Relaxed surfaces of TbCo2Ge2 (I4/mmm)

Miller indices refer to the conventional cell with roughly a = 4.0 Å, c = 10.0 Å. A slab's termination, or an adsorbate's site, needn't be the most stable one. Unless it was free, the lattice is the bulk crystal's, which may come from another functional.

A (001) slab (8 Co, 8 Ge and 4 Tb atoms), relaxed in RPBE with the first 12 atoms held:
20
Lattice="5.7211 0 0 0 5.6584 0 0 0 24.2021" pbc="T T F"
Tb 0 0 6.839
Tb 2.861 2.829 6.839
Ge 2.861 0 7.611
Ge 0 2.829 7.611
Co 1.43 1.415 8.973
Co 4.291 1.415 8.973
Co 1.43 4.244 8.973
Co 4.291 4.244 8.973
Ge 0 0 10.195
Ge 2.861 2.829 10.195
Tb 2.861 0 11.507
Tb 0 2.829 11.507
Ge 0 0 12.849
Ge 2.861 2.829 12.849
Co 1.43 1.415 14.04
Co 4.291 1.415 14.04
Co 1.43 4.244 14.04
Co 4.291 4.244 14.04
Ge 2.861 0 15.233
Ge 0 2.829 15.233

A (001) slab (8 Co, 8 Ge and 4 Tb atoms), relaxed in RPBE with the first 12 atoms held:
20
Lattice="5.7211 0 0 0 5.6584 0 0 0 24.2021" pbc="T T F"
Ge 2.861 0 6.494
Ge 0 2.829 6.494
Co 1.43 1.415 7.687
Co 4.291 1.415 7.687
Co 1.43 4.244 7.687
Co 4.291 4.244 7.687
Ge 0 0 8.884
Ge 2.861 2.829 8.884
Tb 2.861 0 10.195
Tb 0 2.829 10.195
Ge 0 0 11.507
Ge 2.861 2.829 11.507
Co 1.43 1.415 12.776
Co 4.291 1.415 12.776
Co 1.43 4.244 12.776
Co 4.291 4.244 12.776
Ge 2.861 0 14.134
Ge 0 2.829 14.134
Tb 0 0 14.894
Tb 2.861 2.829 14.894

A (001) slab with N added as an adsorbate (8 Co, 8 Ge, 1 N and 4 Tb atoms), relaxed in RPBE with the first 12 atoms held:
21
Lattice="0 5.6584 0 -5.7211 0 0 0 0 24.2021" pbc="T T F"
Ge -2.861 0 6.494
Ge 0 2.829 6.494
Co -4.291 1.415 7.687
Co -1.43 1.415 7.687
Co -4.291 4.244 7.687
Co -1.43 4.244 7.687
Ge 0 0 8.884
Ge -2.861 2.829 8.884
Tb -2.861 0 10.195
Tb 0 2.829 10.195
Ge 0 0 11.507
Ge -2.861 2.829 11.507
Co -4.219 1.344 12.705
Co -1.475 1.362 12.76
Co -4.236 4.289 12.757
Co -1.47 4.282 12.762
Ge -0.027 2.856 13.886
Ge -2.83 5.63 14.23
Tb -5.684 0.218 15.095
Tb -3.099 2.793 15.096
N -5.23 2.349 15.701

A (001) slab with O added as an adsorbate (8 Co, 8 Ge, 1 O and 4 Tb atoms), relaxed in RPBE with the first 12 atoms held:
21
Lattice="0 5.6584 0 -5.7211 0 0 0 0 24.2021" pbc="T T F"
Ge -2.861 0 6.494
Ge 0 2.829 6.494
Co -4.291 1.415 7.687
Co -1.43 1.415 7.687
Co -4.291 4.244 7.687
Co -1.43 4.244 7.687
Ge 0 0 8.884
Ge -2.861 2.829 8.884
Tb -2.861 0 10.195
Tb 0 2.829 10.195
Ge 0 0 11.507
Ge -2.861 2.829 11.507
Co -1.43 4.244 12.641
Co -1.43 1.415 12.736
Co -4.291 4.244 12.741
Co -4.291 1.415 12.785
Ge -0.086 2.915 14.014
Ge -2.774 5.572 14.014
Tb -5.515 0.201 15.181
Tb -3.067 2.628 15.181
O -4.291 1.414 16.393

A (001) slab with O added as an adsorbate (8 Co, 8 Ge, 1 O and 4 Tb atoms), relaxed in RPBE with the first 12 atoms held:
21
Lattice="0 5.6584 0 -5.7211 0 0 0 0 24.2021" pbc="T T F"
Ge -2.861 0 6.494
Ge 0 2.829 6.494
Co -4.291 1.415 7.687
Co -1.43 1.415 7.687
Co -4.291 4.244 7.687
Co -1.43 4.244 7.687
Ge 0 0 8.884
Ge -2.861 2.829 8.884
Tb -2.861 0 10.195
Tb 0 2.829 10.195
Ge 0 0 11.507
Ge -2.861 2.829 11.507
Co -1.37 1.473 12.667
Co -4.343 1.455 12.765
Co -4.345 4.192 12.782
Co -1.39 4.197 12.761
Ge -2.788 0.077 13.803
Ge -0.085 2.748 14.193
Tb -3.015 3.076 15.144
Tb -5.463 5.508 15.152
O -3.896 4.635 16.283

A (001) slab (8 Co, 8 Ge and 4 Tb atoms), relaxed in RPBE with the first 12 atoms held:
20
Lattice="0 5.6584 0 -5.7211 0 0 0 0 24.2021" pbc="T T F"
Ge -2.861 0 6.494
Ge 0 2.829 6.494
Co -4.291 1.415 7.687
Co -1.43 1.415 7.687
Co -4.291 4.244 7.687
Co -1.43 4.244 7.687
Ge 0 0 8.884
Ge -2.861 2.829 8.884
Tb -2.861 0 10.195
Tb 0 2.829 10.195
Ge 0 0 11.507
Ge -2.861 2.829 11.507
Co -4.292 1.416 12.776
Co -1.428 1.417 12.776
Co -4.289 4.245 12.776
Co -1.43 4.244 12.776
Ge -2.86 0.002 14.13
Ge -5.72 2.832 14.132
Tb -0.002 0.002 14.892
Tb -2.859 2.829 14.892
